Relaxed surfaces of RbCl5Hf4 (P2/c)

Miller indices refer to the conventional cell with roughly a = 12.6 Å, b = 6.6 Å, c = 6.0 Å, beta = 104.3°. A slab's termination, or an adsorbate's site, needn't be the most stable one. Unless it was free, the lattice is the bulk crystal's, which may come from another functional.

A (100) slab (10 Cl, 8 Hf and 2 Rb atoms), relaxed in r2SCAN+rVV10 with the first 8 atoms held:
20
Lattice="5.9901 0 0 0 6.6169 0 0 0 24.8389" pbc="T T F"
Cl 0.009 0.822 11.147
Cl 2.993 2.489 11.145
Cl 5.988 4.128 11.145
Cl 3.004 5.795 11.147
Hf 1.966 0.829 12.885
Hf 4.961 2.481 12.883
Hf 1.966 4.136 12.883
Hf 4.961 5.788 12.885
Rb 1.494 1.654 7.927
Cl 4.489 1.654 7.896
Cl 1.494 4.962 7.896
Rb 4.489 4.963 7.927
Hf 3.927 0.827 15.154
Hf 0.931 2.482 15.154
Hf 3.926 4.135 15.154
Hf 0.932 5.79 15.154
Cl 5.891 0.827 16.892
Cl 2.895 2.481 16.892
Cl 5.89 4.136 16.892
Cl 2.896 5.79 16.892

A (22-1) slab (50 Cl, 40 Hf and 10 Rb atoms), relaxed in r2SCAN+rVV10 with the first 40 atoms held:
100
Lattice="13.686 0 0 5.9038 12.873 0 0 0 30.9135" pbc="T T F"
Hf 3.804 7.664 12.796
Hf 7.225 7.661 12.795
Hf 10.647 7.662 12.797
Hf 14.068 7.664 12.795
Cl 5.514 9.618 13.112
Cl 8.931 9.615 13.104
Cl 12.349 9.622 13.118
Cl 15.763 9.618 13.106
Cl 2.111 0.242 13.41
Rb 8.954 0.242 13.41
Cl 6.332 0.725 14.774
Rb 13.174 0.725 14.773
Cl 1.998 4.218 15.065
Cl 5.416 4.225 15.08
Cl 8.832 4.222 15.071
Cl 12.269 4.222 15.077
Hf 3.699 6.178 15.386
Hf 7.122 6.179 15.389
Hf 10.543 6.176 15.388
Hf 13.965 6.176 15.389
Hf 5.404 8.629 15.527
Hf 8.824 8.631 15.525
Hf 12.246 8.631 15.526
Hf 15.667 8.628 15.525
Cl 7.105 10.589 15.848
Cl 10.52 10.585 15.836
Cl 13.957 10.585 15.842
Cl 17.373 10.582 15.834
Rb 3.711 1.209 16.14
Cl 10.553 1.209 16.14
Cl 1.088 1.692 17.504
Rb 7.931 1.692 17.503
Cl 3.589 5.189 17.801
Cl 7.026 5.189 17.807
Cl 10.44 5.185 17.795
Cl 13.858 5.192 17.81
Hf 5.299 7.143 18.117
Hf 8.721 7.143 18.119
Hf 12.142 7.145 18.116
Hf 15.564 7.146 18.119
Cl 5.225 10.969 8.283
Cl 8.938 2.686 8.831
Cl 12.349 2.746 8.898
Cl 5.5 2.758 8.925
Cl 2.088 2.532 9.079
Rb 16.298 12.384 9.169
Hf 3.742 4.327 9.927
Hf 7.294 4.341 9.904
Hf 10.566 4.337 9.911
Hf 14.113 4.316 9.925
Hf 8.932 6.723 10.088
Hf 15.769 6.692 10.08
Hf 5.508 6.745 10.195
Hf 12.355 6.729 10.213
Cl 7.232 8.703 10.294
Cl 10.647 8.712 10.268
Cl 14.075 8.671 10.264
Cl 17.456 8.667 10.322
Rb 6.647 12.527 10.486
Cl 13.554 12.214 10.714
Cl 17.667 12.788 12.043
Rb 10.861 12.855 12.01
Cl 7.193 3.252 12.226
Cl 10.613 3.265 12.245
Cl 14.034 3.249 12.257
Cl 3.784 3.258 12.264
Hf 5.494 5.208 12.697
Hf 8.913 5.213 12.666
Hf 12.336 5.205 12.703
Hf 15.752 5.211 12.673
Hf 7.037 9.596 18.24
Hf 10.453 9.602 18.21
Hf 13.876 9.594 18.247
Hf 17.295 9.599 18.216
Cl 5.319 11.549 18.649
Cl 12.176 11.542 18.668
Cl 8.755 11.558 18.657
Cl 15.596 11.555 18.687
Cl 5.122 2.019 18.87
Rb 11.928 1.952 18.904
Cl 9.235 2.593 20.199
Rb 2.456 2.28 20.428
Cl 5.333 6.14 20.591
Cl 8.714 6.136 20.65
Cl 12.142 6.095 20.646
Cl 15.557 6.104 20.619
Hf 10.434 8.078 20.7
Hf 17.281 8.062 20.719
Hf 7.02 8.115 20.834
Hf 13.857 8.084 20.825
Hf 5.361 10.48 20.986
Hf 8.676 10.491 20.989
Hf 12.223 10.47 21.002
Hf 15.494 10.466 21.01
Rb 6.491 2.423 21.744
Cl 7.015 12.275 21.835
Cl 17.289 12.049 21.989
Cl 10.44 12.061 22.016
Cl 13.851 12.121 22.083
Cl 3.878 3.838 22.63

A (021) slab (50 Cl, 40 Hf and 10 Rb atoms), relaxed in r2SCAN+rVV10 with the first 40 atoms held:
100
Lattice="13.686 0 0 2.7047 12.2259 0 0 0 31.7083" pbc="T T F"
Hf 2.205 7.178 13.59
Hf 5.625 7.181 13.589
Hf 9.047 7.181 13.59
Hf 12.468 7.178 13.588
Cl 4.816 12.137 13.699
Rb 11.659 12.137 13.699
Cl 3.827 3.082 14.094
Cl 7.241 3.084 14.081
Cl 10.659 3.084 14.098
Cl 14.076 3.085 14.089
Cl 7.32 8.79 14.74
Cl 10.758 8.787 14.745
Cl 14.174 8.788 14.736
Cl 3.906 8.788 14.752
Cl 9.036 11.961 15.135
Rb 15.879 11.961 15.135
Hf 2.1 4.691 15.244
Hf 5.522 4.691 15.245
Hf 8.942 4.694 15.244
Hf 12.365 4.694 15.246
Hf 3.804 6.827 16.464
Hf 7.225 6.824 16.462
Hf 10.647 6.824 16.465
Hf 14.068 6.827 16.463
Rb 6.415 11.783 16.574
Cl 13.258 11.783 16.573
Cl 1.998 2.73 16.956
Cl 5.416 2.73 16.972
Cl 8.832 2.731 16.963
Cl 12.269 2.728 16.968
Cl 2.077 8.436 17.614
Cl 5.514 8.433 17.619
Cl 8.931 8.434 17.61
Cl 12.349 8.434 17.627
Cl 3.793 11.607 18.01
Rb 10.636 11.607 18.009
Hf 3.699 4.34 18.118
Hf 7.122 4.34 18.121
Hf 10.543 4.338 18.118
Hf 13.965 4.337 18.119
Cl 3.89 4.736 7.836
Cl 7.344 4.346 7.924
Cl 14.186 4.298 7.982
Cl 10.776 4.42 8.004
Cl 14.314 9.636 8.928
Rb 10.217 0.414 9.407
Hf 5.684 5.479 9.506
Hf 8.987 5.479 9.529
Hf 2.128 5.493 9.569
Hf 12.567 5.496 9.566
Hf 14.196 7.762 10.518
Hf 7.334 7.519 10.725
Cl 7.564 0.158 10.815
Rb 0.759 0.097 10.932
Hf 3.928 7.485 10.911
Hf 10.768 7.504 10.869
Cl 2.181 3.441 11.142
Cl 5.602 3.468 11.116
Cl 9.032 3.475 11.141
Cl 12.453 3.486 11.142
Cl 5.652 9.301 11.68
Cl 9.027 9.212 11.807
Cl 2.268 9.229 11.913
Cl 12.436 9.225 11.89
Cl 11.716 0.247 12.207
Hf 14.159 5.08 12.35
Rb 4.955 0.186 12.399
Hf 3.902 5.014 12.417
Hf 7.314 5.047 12.38
Hf 10.738 5.023 12.411
Hf 2.002 6.504 19.291
Hf 8.852 6.495 19.297
Hf 12.276 6.471 19.328
Rb 14.635 11.333 19.309
Hf 5.43 6.438 19.358
Cl 7.874 11.271 19.502
Cl 3.636 2.289 19.795
Cl 7.154 2.293 19.819
Cl 10.563 2.306 19.901
Cl 13.938 2.217 20.028
Cl 7.137 8.032 20.567
Cl 10.558 8.043 20.568
Cl 3.723 8.077 20.567
Cl 13.988 8.05 20.592
Hf 1.975 4.033 20.798
Hf 8.822 4.014 20.839
Rb 5.145 11.421 20.776
Cl 12.026 11.36 20.893
Hf 12.256 3.999 20.983
Hf 5.394 3.756 21.19
Hf 3.776 6.025 22.139
Hf 7.023 6.022 22.142
Hf 10.603 6.039 22.179
Hf 13.906 6.039 22.202
Rb 9.373 11.104 22.301
Cl 5.275 1.882 22.781
Cl 8.814 7.098 23.704
Cl 5.404 7.22 23.726
Cl 12.246 7.172 23.785
Cl 2.014 6.782 23.872

A (12-1) slab (50 Cl, 40 Hf and 10 Rb atoms), relaxed in r2SCAN+rVV10 with the first 44 atoms held:
100
Lattice="13.686 0 0 -2.5387 12.215 0 0 0 32.0968" pbc="T T F"
Cl 0.271 9.621 13.007
Cl 3.687 9.62 12.998
Cl 7.105 9.623 13.014
Cl 10.52 9.622 13.001
Cl 0.172 3.925 13.72
Cl 3.589 3.924 13.711
Cl 7.026 3.923 13.716
Cl 10.44 3.921 13.704
Cl 5.31 0.748 14.078
Rb 12.153 0.748 14.079
Hf 1.878 5.76 14.457
Hf 5.299 5.757 14.455
Hf 8.721 5.757 14.457
Hf 12.142 5.76 14.455
Hf 0.161 8.117 15.14
Hf 3.581 8.12 15.138
Hf 7.003 8.12 15.139
Hf 10.424 8.117 15.137
Rb 2.687 0.914 15.515
Cl 9.531 0.914 15.516
Cl -1.556 9.952 15.875
Cl 1.862 9.956 15.891
Cl 5.276 9.954 15.878
Cl 8.713 9.953 15.884
Cl 1.782 4.255 16.593
Cl 5.197 4.254 16.581
Cl 8.615 4.258 16.597
Cl 12.031 4.257 16.588
Cl 0.067 1.08 16.955
Rb 6.91 1.081 16.956
Hf 0.056 6.09 17.332
Hf 3.478 6.09 17.334
Hf 6.898 6.092 17.332
Hf 10.321 6.093 17.334
Hf 5.18 8.45 18.014
Hf 8.603 8.45 18.017
Hf -1.663 8.452 18.015
Hf 1.759 8.452 18.016
Cl 4.287 1.247 18.393
Rb 11.13 1.247 18.392
Cl 0.033 10.287 18.755
Cl 3.47 10.286 18.761
Cl 6.886 10.285 18.752
Cl 10.304 10.288 18.768
Cl 3.649 4.16 7.176
Cl 10.508 4.036 7.27
Cl 7.072 3.735 7.417
Cl 0.233 3.64 7.525
Cl 0.09 12.095 8.511
Hf 1.896 5.212 8.698
Hf 5.427 5.213 8.689
Hf 8.719 5.201 8.698
Hf 12.274 5.21 8.708
Hf 0.238 7.498 9.375
Hf 7.082 7.48 9.4
Hf 3.669 7.487 9.573
Hf 10.501 7.476 9.559
Rb -0.122 0.612 9.663
Cl 1.953 9.377 10.049
Cl 5.388 9.402 10.037
Cl 8.79 9.367 10.012
Cl -1.474 9.364 10.067
Cl 1.931 3.635 10.719
Cl 5.356 3.613 10.72
Cl 8.775 3.626 10.732
Cl 12.202 3.651 10.74
Rb 3.951 0.409 11.178
Cl 10.817 0.463 11.243
Hf 3.641 5.422 11.624
Hf 7.069 5.444 11.586
Hf 10.486 5.428 11.625
Hf 0.223 5.451 11.581
Hf -1.475 7.807 12.262
Hf 1.941 7.798 12.258
Hf 5.37 7.796 12.262
Hf 8.787 7.805 12.259
Cl 1.243 0.651 12.639
Rb 8.139 0.622 12.707
Cl 6.83 4.539 19.476
Cl 10.331 4.527 19.484
Cl 0.059 4.564 19.546
Cl 3.435 4.538 19.635
Rb 1.424 1.094 19.765
Cl 8.353 1.269 19.882
Hf 5.171 6.446 20.085
Hf 11.994 6.436 20.095
Hf 1.741 6.456 20.219
Hf 8.577 6.315 20.458
Hf 10.196 8.744 20.825
Hf 6.963 8.75 20.82
Hf 0.082 8.735 20.856
Hf 3.386 8.737 20.863
Rb 5.655 0.828 21.121
Cl 12.542 1.778 21.244
Cl -1.681 10.138 22.089
Cl 5.143 10.129 22.145
Cl 8.566 10.247 22.135
Cl 1.725 10.285 22.143
Rb 9.852 1.943 22.527
Cl 8.541 4.953 22.499

A (10-2) slab (50 Cl, 40 Hf and 10 Rb atoms), relaxed in r2SCAN+rVV10 with the first 36 atoms held:
100
Lattice="6.6169 0 0 0 24.2692 0 0 0 30.9424" pbc="T T F"
Hf 2.481 4.894 12.983
Hf 5.788 4.896 12.984
Hf 0.829 17.031 12.984
Hf 4.136 17.029 12.983
Cl 0.822 8.891 13.94
Cl 5.795 21.025 13.94
Cl 4.128 3.148 13.996
Cl 0.822 3.15 14.008
Cl 4.128 8.893 13.951
Cl 2.489 15.283 13.996
Cl 5.795 15.285 14.008
Cl 2.489 21.027 13.951
Hf 2.481 7.147 14.964
Hf 5.788 7.145 14.964
Hf 0.829 19.279 14.964
Hf 4.136 19.282 14.964
Cl 1.655 12.076 15.471
Rb 4.964 12.076 15.471
Rb 1.653 24.211 15.471
Cl 4.962 24.211 15.471
Hf 0.829 4.873 15.979
Hf 4.136 4.871 15.978
Hf 2.481 17.005 15.978
Hf 5.788 17.008 15.979
Cl 2.489 8.869 16.946
Cl 5.795 8.867 16.935
Cl 0.822 21.002 16.935
Cl 4.128 21.004 16.946
Cl 2.489 3.125 16.991
Cl 5.795 3.127 17.002
Cl 0.822 15.262 17.002
Cl 4.128 15.26 16.991
Hf 0.829 7.121 17.959
Hf 4.136 7.124 17.959
Hf 2.481 19.258 17.959
Hf 5.788 19.256 17.959
Cl 0.854 7.864 7.304
Cl 5.763 19.998 7.304
Cl 4.172 8.559 7.71
Cl 2.445 20.694 7.71
Hf 2.531 7.112 9.068
Hf 5.795 7.098 9.065
Rb 4.799 11.758 9.128
Hf 0.822 19.232 9.065
Hf 4.086 19.246 9.068
Rb 1.818 23.893 9.128
Cl 1.5 12.009 9.156
Cl 5.117 24.144 9.156
Hf 4.161 4.92 10.041
Hf 2.456 17.054 10.041
Hf 0.857 4.928 10.216
Hf 5.76 17.062 10.216
Cl 2.525 3.075 10.919
Cl 2.502 8.895 10.924
Cl 5.806 8.881 10.912
Cl 4.092 15.21 10.919
Cl 0.811 21.016 10.912
Cl 4.115 21.03 10.924
Cl 5.804 3.087 10.966
Cl 0.813 15.221 10.966
Hf 0.835 7.191 12.038
Hf 4.14 7.165 11.999
Hf 2.477 19.299 11.999
Hf 5.782 19.326 12.038
Cl 4.904 12.03 12.3
Rb 1.594 12.092 12.293
Cl 1.713 24.165 12.3
Rb 5.023 24.227 12.293
Rb 1.594 12.06 18.65
Cl 4.904 12.122 18.642
Rb 5.023 24.194 18.65
Cl 1.713 24.257 18.642
Hf 5.782 4.826 18.905
Hf 2.477 4.853 18.944
Hf 0.835 16.961 18.905
Hf 4.14 16.988 18.944
Cl 0.811 3.137 20.031
Cl 4.115 3.123 20.018
Cl 0.813 8.931 19.976
Cl 4.092 8.942 20.024
Cl 2.502 15.257 20.018
Cl 5.806 15.271 20.031
Cl 2.525 21.077 20.024
Cl 5.804 21.066 19.976
Hf 5.76 7.09 20.726
Hf 0.857 19.224 20.726
Hf 2.456 7.098 20.901
Hf 4.161 19.232 20.901
Cl 5.117 0.009 21.787
Rb 1.818 0.26 21.815
Cl 1.5 12.143 21.787
Rb 4.799 12.394 21.815
Hf 0.822 4.92 21.878
Hf 4.086 4.906 21.875
Hf 2.531 17.041 21.875
Hf 5.795 17.054 21.878
Cl 2.445 3.458 23.232
Cl 4.172 15.593 23.232
Cl 5.763 4.154 23.638
Cl 0.854 16.288 23.638

A (22-1) slab (50 Cl, 40 Hf and 10 Rb atoms), relaxed in r2SCAN+rVV10 with the first 32 atoms held:
100
Lattice="13.686 0 0 5.9038 12.873 0 0 0 28.1863" pbc="T T F"
Cl 5.514 9.618 11.749
Cl 8.931 9.615 11.74
Cl 15.763 9.618 11.743
Cl 12.349 9.622 11.755
Cl 2.111 0.242 12.046
Rb 8.954 0.242 12.047
Cl 6.332 0.725 13.41
Rb 13.174 0.725 13.41
Cl 1.998 4.218 13.702
Cl 5.416 4.225 13.716
Cl 8.832 4.222 13.708
Cl 12.269 4.222 13.714
Hf 3.699 6.178 14.023
Hf 7.122 6.179 14.025
Hf 10.543 6.176 14.024
Hf 13.965 6.176 14.025
Hf 5.404 8.629 14.164
Hf 8.824 8.631 14.161
Hf 12.246 8.631 14.162
Hf 15.667 8.628 14.161
Cl 7.105 10.589 14.485
Cl 10.52 10.585 14.473
Cl 13.957 10.585 14.478
Cl 17.373 10.582 14.47
Rb 3.711 1.209 14.777
Cl 10.553 1.209 14.776
Cl 1.088 1.692 16.14
Rb 7.931 1.692 16.14
Cl 3.589 5.189 16.438
Cl 7.026 5.189 16.444
Cl 10.44 5.185 16.432
Cl 13.858 5.192 16.446
Cl 8.919 2.76 7.382
Cl 2.055 2.688 7.51
Cl 5.482 2.849 7.473
Cl 12.323 2.699 7.611
Rb 16.192 12.643 7.871
Cl 9.144 11.547 8.038
Hf 3.714 4.361 8.541
Hf 7.26 4.369 8.532
Hf 10.541 4.372 8.545
Hf 14.108 4.363 8.546
Hf 15.754 6.737 8.73
Hf 8.909 6.758 8.726
Hf 12.334 6.746 8.836
Hf 5.487 6.764 8.857
Cl 7.189 8.718 8.912
Cl 10.642 8.688 8.937
Cl 14.05 8.698 8.898
Cl 17.456 8.749 8.877
Rb 0.842 0.035 9.191
Cl 13.642 12.219 9.357
Rb 10.777 12.704 10.419
Cl 17.66 12.673 10.61
Cl 7.168 3.268 10.846
Cl 3.761 3.273 10.867
Cl 10.592 3.275 10.875
Cl 14.012 3.27 10.876
Hf 5.465 5.221 11.338
Hf 8.879 5.226 11.3
Hf 12.307 5.221 11.338
Hf 15.731 5.228 11.306
Hf 3.766 7.689 11.429
Hf 7.191 7.686 11.429
Hf 10.604 7.679 11.427
Hf 14.031 7.683 11.425
Hf 5.337 7.118 16.758
Hf 8.757 7.124 16.761
Hf 12.185 7.128 16.759
Hf 15.598 7.121 16.757
Hf 10.482 9.586 16.848
Hf 17.324 9.586 16.849
Hf 7.058 9.579 16.88
Hf 13.91 9.581 16.887
Cl 5.342 11.534 17.319
Cl 8.777 11.537 17.311
Cl 12.197 11.532 17.311
Cl 15.621 11.539 17.34
Cl 5.129 2.134 17.576
Rb 12.012 2.103 17.767
Cl 9.147 2.588 18.829
Rb 2.357 1.899 18.995
Cl 12.147 6.119 19.25
Cl 5.333 6.058 19.309
Cl 8.739 6.109 19.288
Cl 15.6 6.089 19.275
Hf 17.302 8.043 19.329
Hf 10.455 8.061 19.351
Hf 13.88 8.049 19.46
Hf 7.035 8.07 19.457
Hf 5.389 10.446 19.646
Hf 8.681 10.444 19.64
Hf 12.248 10.435 19.641
Hf 15.529 10.438 19.655
Cl 13.645 3.26 20.149
Rb 6.597 2.164 20.315
Cl 10.466 12.108 20.575
Cl 17.307 11.958 20.714
Cl 7.048 12.119 20.676
Cl 13.87 12.047 20.805

A (102) slab (50 Cl, 40 Hf and 10 Rb atoms), relaxed in r2SCAN+rVV10 with the first 20 atoms held:
100
Lattice="6.6169 0 0 0 27.1489 0 0 0 26.8141" pbc="T T F"
Cl 0.822 8.035 13.305
Cl 4.128 8.032 13.315
Cl 2.489 21.607 13.315
Cl 5.795 21.61 13.305
Hf 0.829 3.53 13.361
Hf 4.136 3.528 13.36
Rb 1.653 11.561 13.407
Cl 4.962 11.561 13.407
Hf 2.481 17.103 13.36
Hf 5.788 17.105 13.361
Cl 1.655 25.135 13.407
Rb 4.964 25.135 13.407
Cl 2.489 1.515 13.499
Cl 5.795 1.512 13.51
Hf 2.481 6.019 13.454
Hf 5.788 6.016 13.453
Cl 0.822 15.086 13.51
Cl 4.128 15.089 13.499
Hf 0.829 19.591 13.453
Hf 4.136 19.593 13.454
Cl 0.839 10.079 7.035
Cl 5.778 23.653 7.035
Rb 4.989 0.22 7.546
Cl 4.14 10.388 7.547
Rb 1.627 13.794 7.546
Cl 2.477 23.962 7.547
Cl 1.661 0.649 7.664
Cl 4.956 14.224 7.664
Cl 5.786 4.038 8.07
Cl 2.506 4.076 8.082
Hf 4.145 6.101 8.089
Cl 0.83 17.613 8.07
Cl 4.111 17.65 8.082
Hf 2.472 19.676 8.089
Hf 0.834 6.042 8.22
Hf 2.52 8.499 8.164
Hf 5.766 8.498 8.151
Hf 5.783 19.616 8.22
Hf 0.851 22.072 8.151
Hf 4.097 22.073 8.164
Rb 4.863 12.74 10.421
Rb 1.754 26.314 10.421
Cl 1.547 12.802 10.503
Cl 5.07 26.376 10.503
Cl 2.495 9.294 10.606
Cl 5.802 9.297 10.588
Cl 0.815 22.871 10.588
Cl 4.122 22.868 10.606
Hf 2.491 4.779 10.71
Hf 5.79 4.778 10.711
Hf 0.827 18.352 10.711
Hf 4.126 18.354 10.71
Cl 0.83 2.775 10.84
Cl 4.137 2.776 10.831
Hf 4.144 7.272 10.817
Cl 5.787 16.35 10.84
Cl 2.48 16.351 10.831
Hf 2.473 20.846 10.817
Hf 0.833 7.276 10.853
Hf 5.784 20.85 10.853
Hf 2.473 2.275 15.997
Hf 5.784 2.271 15.961
Cl 2.48 6.771 15.983
Cl 5.787 6.772 15.974
Hf 0.833 15.845 15.961
Hf 4.144 15.849 15.997
Cl 0.83 20.346 15.974
Cl 4.137 20.345 15.983
Hf 0.827 4.769 16.103
Hf 4.126 4.768 16.104
Hf 2.491 18.342 16.104
Hf 5.79 18.344 16.103
Cl 0.815 0.25 16.226
Cl 4.122 0.253 16.208
Cl 2.495 13.827 16.208
Cl 5.802 13.824 16.226
Cl 1.547 10.32 16.312
Cl 5.07 23.894 16.312
Rb 4.863 10.381 16.393
Rb 1.754 23.956 16.393
Hf 5.783 3.505 18.594
Hf 0.834 17.079 18.594
Hf 0.851 1.049 18.663
Hf 4.097 1.048 18.65
Hf 2.472 3.446 18.725
Cl 0.83 5.508 18.744
Cl 4.111 5.471 18.732
Hf 2.52 14.622 18.65
Hf 5.766 14.624 18.663
Hf 4.145 17.02 18.725
Cl 2.506 19.045 18.732
Cl 5.786 19.083 18.744
Cl 4.956 8.898 19.15
Cl 1.661 22.472 19.15
Rb 1.627 9.327 19.268
Cl 4.14 12.733 19.267
Rb 4.989 22.902 19.268
Cl 2.477 26.308 19.267
Cl 0.839 13.043 19.779
Cl 5.778 26.617 19.779

A (001) slab (30 Cl, 24 Hf and 6 Rb atoms), relaxed in r2SCAN+rVV10 with the first 24 atoms held:
60
Lattice="6.6169 0 0 0 12.5215 0 0 0 32.6608" pbc="T T F"
Cl 2.489 2.358 13.09
Cl 5.795 2.357 13.101
Cl 1.655 11.413 13.755
Rb 4.964 11.413 13.755
Cl 2.489 7.946 14.42
Cl 5.795 7.947 14.408
Hf 0.829 6.007 14.985
Hf 4.136 6.009 14.986
Hf 2.481 3.556 15.426
Hf 5.788 3.558 15.427
Cl 0.822 1.618 16.004
Cl 4.128 1.619 15.992
Rb 1.653 10.674 16.657
Cl 4.962 10.674 16.657
Cl 0.822 7.208 17.311
Cl 4.128 7.207 17.322
Hf 2.481 5.27 17.888
Hf 5.788 5.268 17.887
Hf 0.829 2.819 18.329
Hf 4.136 2.817 18.329
Cl 2.489 0.88 18.895
Cl 5.795 0.879 18.906
Cl 1.655 9.935 19.56
Rb 4.964 9.935 19.56
Rb 5.228 0.084 7.59
Cl 1.944 0.682 7.663
Cl 5.768 8.662 7.834
Cl 2.46 9.093 8.286
Hf 0.838 7.355 9.261
Hf 4.083 7.359 9.267
Hf 2.461 4.989 9.676
Hf 5.769 4.971 9.842
Cl 4.107 2.996 10.128
Cl 0.813 3.001 10.171
Rb 1.898 11.959 10.566
Cl 5.218 11.954 10.632
Cl 0.813 8.645 11.48
Cl 4.116 8.646 11.495
Hf 2.474 6.712 12.116
Hf 5.784 6.729 12.16
Hf 0.829 4.269 12.547
Hf 4.129 4.268 12.544
Cl 2.478 6.538 20.197
Cl 5.785 6.537 20.186
Hf 0.823 4.609 20.747
Hf 4.122 4.609 20.748
Hf 5.778 2.144 21.142
Hf 2.471 2.159 21.186
Cl 0.809 0.234 21.842
Cl 4.114 0.232 21.828
Cl 5.146 9.389 22.663
Rb 1.825 9.477 22.727
Cl 0.822 5.911 23.165
Cl 4.096 5.886 23.165
Hf 5.766 3.929 23.431
Hf 2.46 3.888 23.599
Hf 4.089 1.534 24.045
Hf 0.828 1.544 24.052
Cl 2.45 12.313 25.003
Cl 5.767 0.403 25.596

A (10-1) slab (30 Cl, 24 Hf and 6 Rb atoms), relaxed in r2SCAN+rVV10 with the first 30 atoms held:
60
Lattice="6.6169 0 0 0 12.476 0 0 0 34.8216" pbc="T T F"
Hf 2.481 5.951 13.807
Hf 5.788 5.954 13.807
Cl 0.822 10.06 13.776
Cl 4.128 10.065 13.786
Cl 1.655 1.044 14.498
Rb 4.964 1.044 14.498
Cl 0.822 4.504 15.22
Cl 4.128 4.5 15.209
Hf 2.481 8.614 15.189
Hf 5.788 8.611 15.189
Hf 0.829 6.65 16.72
Hf 4.136 6.647 16.72
Cl 2.489 10.761 16.699
Cl 5.795 10.757 16.689
Rb 1.653 1.741 17.411
Cl 4.962 1.741 17.411
Cl 2.489 5.196 18.122
Cl 5.795 5.2 18.133
Hf 0.829 9.307 18.102
Hf 4.136 9.31 18.102
Hf 2.481 7.343 19.633
Hf 5.788 7.346 19.633
Cl 0.822 11.453 19.602
Cl 4.128 11.457 19.612
Cl 1.655 2.437 20.324
Rb 4.964 2.437 20.324
Cl 0.822 5.897 21.046
Cl 4.128 5.892 21.035
Hf 2.481 10.006 21.015
Hf 5.788 10.004 21.015
Cl 0.854 7.36 7.562
Cl 4.169 8.212 7.791
Rb 4.549 11.601 8.396
Cl 1.226 11.578 8.492
Hf 5.798 7.148 9.47
Hf 2.529 7.158 9.469
Cl 5.8 9.326 10.841
Hf 4.163 5.265 10.94
Cl 2.506 9.327 10.853
Hf 0.858 5.323 11.122
Cl 4.663 0.417 11.312
Rb 1.371 0.311 11.384
Cl 2.527 3.694 12.248
Cl 5.809 3.706 12.288
Hf 4.141 7.912 12.304
Hf 0.834 7.955 12.336
Hf 0.825 8.04 22.517
Hf 4.141 8.007 22.497
Cl 5.827 12.256 22.523
Cl 2.496 12.276 22.565
Rb 1.579 3.243 23.36
Cl 4.873 3.164 23.421
Hf 4.158 10.66 23.73
Hf 0.849 10.688 23.843
Cl 2.489 6.625 24.002
Cl 5.798 6.645 24.002
Hf 2.478 8.829 25.355
Hf 5.833 8.825 25.356
Cl 0.847 7.893 27.074
Cl 4.154 8.426 27.229

A (10-2) slab (50 Cl, 40 Hf and 10 Rb atoms), relaxed in r2SCAN+rVV10 with the first 44 atoms held:
100
Lattice="6.6169 0 0 0 24.2692 0 0 0 32.406" pbc="T T F"
Hf 2.481 4.894 12.983
Hf 5.788 4.896 12.984
Hf 0.829 17.031 12.984
Hf 4.136 17.029 12.983
Cl 0.822 8.891 13.94
Cl 5.795 21.025 13.94
Cl 4.128 3.148 13.996
Cl 0.822 3.15 14.008
Cl 4.128 8.893 13.951
Cl 2.489 15.283 13.996
Cl 5.795 15.285 14.008
Cl 2.489 21.027 13.951
Hf 2.481 7.147 14.964
Hf 5.788 7.145 14.964
Hf 0.829 19.279 14.964
Hf 4.136 19.282 14.964
Cl 1.655 12.076 15.471
Rb 4.964 12.076 15.471
Rb 1.653 24.211 15.471
Cl 4.962 24.211 15.471
Hf 0.829 4.873 15.979
Hf 4.136 4.871 15.978
Hf 2.481 17.005 15.978
Hf 5.788 17.008 15.979
Cl 2.489 8.869 16.946
Cl 5.795 8.867 16.935
Cl 0.822 21.002 16.935
Cl 4.128 21.004 16.946
Cl 2.489 3.125 16.991
Cl 5.795 3.127 17.002
Cl 0.822 15.262 17.002
Cl 4.128 15.26 16.991
Hf 0.829 7.121 17.959
Hf 4.136 7.124 17.959
Hf 2.481 19.258 17.959
Hf 5.788 19.256 17.959
Rb 1.653 12.053 18.466
Cl 4.962 12.053 18.466
Cl 1.655 24.187 18.466
Rb 4.964 24.187 18.466
Hf 2.481 4.847 18.973
Hf 5.788 4.85 18.974
Hf 0.829 16.984 18.974
Hf 4.136 16.982 18.973
Cl 4.15 7.904 7.33
Cl 5.77 19.984 7.295
Cl 0.843 8.417 7.622
Cl 2.454 20.685 7.703
Hf 2.469 7.081 9.059
Hf 5.833 7.083 9.059
Hf 0.828 19.231 9.062
Hf 4.097 19.246 9.068
Rb 1.868 23.864 9.123
Cl 5.173 24.077 9.154
Hf 0.845 4.906 10.067
Hf 2.466 17.062 10.052
Hf 4.152 4.913 10.205
Hf 5.769 17.059 10.213
Cl 2.491 3.065 10.932
Cl 2.488 8.896 10.9
Cl 5.797 8.87 10.893
Cl 0.825 15.192 10.941
Cl 4.099 15.222 10.936
Cl 0.812 21.013 10.909
Cl 4.117 21.028 10.924
Cl 5.82 3.07 10.971
Hf 0.825 7.162 11.996
Hf 4.141 7.194 12.03
Hf 2.477 19.301 12.002
Hf 5.784 19.324 12.036
Cl 4.989 12.03 12.315
Rb 1.675 12.073 12.331
Cl 1.744 24.149 12.289
Rb 5.054 24.221 12.288
Cl 0.819 8.94 19.96
Cl 4.106 8.952 20.01
Cl 2.527 21.083 20.01
Cl 5.804 21.076 19.966
Cl 0.817 3.14 20.073
Cl 4.126 3.135 20.059
Cl 2.494 15.267 20.056
Cl 5.805 15.275 20.066
Hf 5.775 7.119 20.783
Hf 0.857 19.254 20.767
Hf 2.466 7.118 20.895
Hf 4.162 19.245 20.908
Cl 1.541 12.119 21.634
Rb 1.64 0.109 21.696
Rb 4.837 12.354 21.656
Cl 4.939 24.242 21.66
Hf 0.844 4.944 21.912
Hf 4.095 4.939 21.906
Hf 2.532 17.062 21.908
Hf 5.794 17.076 21.912
Cl 2.476 3.57 23.319
Cl 4.171 15.612 23.258
Cl 5.777 3.994 23.596
Cl 0.854 16.279 23.657
Rb 4.866 0.686 24.737
Cl 1.543 0.299 24.792
